Relaxed crystal structures

Ca4YN3 (R-3m), relaxed in r2SCAN:
{"group": "R-3m", "cell": {"a": 3.545, "c": 47.139}, "sites": [["Y", "3a", 0, 0, 0], ["Ca", "6c", 0, 0, 0.1933], ["Ca", "6c", 0, 0, 0.3896], ["N", "6c", 0, 0, 0.3036], ["N", "3b", 0, 0, 0.5]]}

Ca4ZrN3 (R-3m), relaxed in r2SCAN:
{"group": "R-3m", "cell": {"a": 3.424, "c": 45.996}, "sites": [["Zr", "3a", 0, 0, 0], ["Ca", "6c", 0, 0, 0.1945], ["Ca", "6c", 0, 0, 0.3914], ["N", "6c", 0, 0, 0.3066], ["N", "3b", 0, 0, 0.5]]}

Mg4ZrN3 (R-3m), relaxed in r2SCAN:
{"group": "R-3m", "cell": {"a": 3.191, "c": 39.09}, "sites": [["Zr", "3a", 0, 0, 0], ["Mg", "6c", 0, 0, 0.1931], ["Mg", "6c", 0, 0, 0.3983], ["N", "6c", 0, 0, 0.3007], ["N", "3b", 0, 0, 0.5]]}

Ca4ZrN3 (P21/m), relaxed in r2SCAN:
{"group": "P2_1/m", "cell": {"a": 10.365, "b": 3.423, "c": 8.975, "beta": 103.8}, "sites": [["Zr", "2e", 0.1491, 0.25, 0.0452], ["N", "2e", 0.945, 0.25, 0.1192], ["N", "2e", 0.7701, 0.25, 0.7812], ["N", "2e", 0.3304, 0.25, 0.9604], ["Ca", "2e", 0.9649, 0.25, 0.6903], ["Ca", "2e", 0.744, 0.25, 0.2211], ["Ca", "2e", 0.3292, 0.25, 0.4089], ["Ca", "2e", 0.5643, 0.25, 0.8734]]}

Ca4ZrN3 (P21/m), relaxed in r2SCAN:
{"group": "P2_1/m", "cell": {"a": 6.062, "b": 3.448, "c": 15.153, "beta": 97.2}, "sites": [["Zr", "2e", 0.9416, 0.25, 0.0887], ["N", "2e", 0.2068, 0.25, -0.0078], ["N", "2e", 0.8638, 0.25, 0.8222], ["N", "2e", 0.6716, 0.25, 0.1783], ["Ca", "2e", 0.5483, 0.25, 0.912], ["Ca", "2e", 0.3438, 0.25, 0.2578], ["Ca", "2e", 0.1567, 0.25, 0.7351], ["Ca", "2e", 0.7497, 0.25, 0.5027]]}

Ca4ZrN3 (P21/m), relaxed in r2SCAN:
{"group": "P2_1/m", "cell": {"a": 18.216, "b": 3.42, "c": 15.044, "beta": 93.76}, "sites": [["Zr", "2e", 0.0475, 0.25, 0.081], ["Zr", "2e", 0.1439, 0.75, 0.2437], ["Zr", "2e", 0.2411, 0.25, 0.4102], ["N", "2e", 0.1336, 0.75, 0.0902], ["N", "2e", 0.2282, 0.25, 0.2499], ["N", "2e", 0.3264, 0.75, 0.4087], ["N", "2e", 0.9612, 0.75, 0.0717], ["N", "2e", 0.0566, 0.25, 0.234], ["N", "2e", 0.1521, 0.75, 0.3946], ["N", "2e", 0.2396, 0.25, 0.5525], ["N", "2e", 0.341, 0.75, 0.7386], ["N", "2e", 0.4474, 0.25, 0.9128], ["Ca", "2e", 0.1341, 0.75, 0.929], ["Ca", "2e", 0.2291, 0.25, 0.0907], ["Ca", "2e", 0.3247, 0.75, 0.2527], ["Ca", "2e", 0.4255, 0.25, 0.4158], ["Ca", "2e", 0.9614, 0.75, 0.233], ["Ca", "2e", 0.0577, 0.25, 0.3952], ["Ca", "2e", 0.1521, 0.75, 0.5601], ["Ca", "2e", 0.254, 0.25, 0.7329], ["Ca", "2e", 0.358, 0.75, 0.9034], ["Ca", "2e", 0.3315, 0.75, 0.5767], ["Ca", "2e", 0.4337, 0.25, 0.7515], ["Ca", "2e", 0.5378, 0.75, 0.9243]]}

Ca4ZrN3 (P21/m), relaxed in r2SCAN:
{"group": "P2_1/m", "cell": {"a": 18.131, "b": 3.419, "c": 25.752, "beta": 101.84}, "sites": [["Zr", "2e", 0.9709, 0.25, 0.0488], ["Zr", "2e", 0.9132, 0.75, 0.146], ["Zr", "2e", 0.8557, 0.25, 0.2433], ["Zr", "2e", 0.7974, 0.75, 0.3411], ["Zr", "2e", 0.74, 0.25, 0.4413], ["N", "2e", 0.8867, 0.75, 0.0548], ["N", "2e", 0.8288, 0.25, 0.1522], ["N", "2e", 0.7716, 0.75, 0.2495], ["N", "2e", 0.7145, 0.25, 0.3457], ["N", "2e", 0.654, 0.75, 0.4417], ["N", "2e", 0.0555, 0.75, 0.0425], ["N", "2e", 0.9978, 0.25, 0.1398], ["N", "2e", 0.9401, 0.75, 0.2372], ["N", "2e", 0.8826, 0.25, 0.3346], ["N", "2e", 0.8254, 0.75, 0.431], ["N", "2e", 0.7765, 0.25, 0.5258], ["N", "2e", 0.72, 0.75, 0.637], ["N", "2e", 0.6549, 0.25, 0.7407], ["N", "2e", 0.5923, 0.75, 0.8444], ["N", "2e", 0.5307, 0.25, 0.9481], ["Ca", "2e", 0.8488, 0.75, 0.9588], ["Ca", "2e", 0.7908, 0.25, 0.0563], ["Ca", "2e", 0.7331, 0.75, 0.1536], ["Ca", "2e", 0.6758, 0.25, 0.2509], ["Ca", "2e", 0.6183, 0.75, 0.3488], ["Ca", "2e", 0.5562, 0.25, 0.4478], ["Ca", "2e", 0.0933, 0.75, 0.1386], ["Ca", "2e", 0.0354, 0.25, 0.2358], ["Ca", "2e", 0.9778, 0.75, 0.3332], ["Ca", "2e", 0.9199, 0.25, 0.4304], ["Ca", "2e", 0.8659, 0.75, 0.5295], ["Ca", "2e", 0.8059, 0.25, 0.6332], ["Ca", "2e", 0.7422, 0.75, 0.7348], ["Ca", "2e", 0.6794, 0.25, 0.8372], ["Ca", "2e", 0.6178, 0.75, 0.9404], ["Ca", "2e", 0.6905, 0.75, 0.5413], ["Ca", "2e", 0.63, 0.25, 0.6453], ["Ca", "2e", 0.5668, 0.75, 0.7484], ["Ca", "2e", 0.5049, 0.25, 0.8522], ["Ca", "2e", 0.4436, 0.75, 0.956]]}
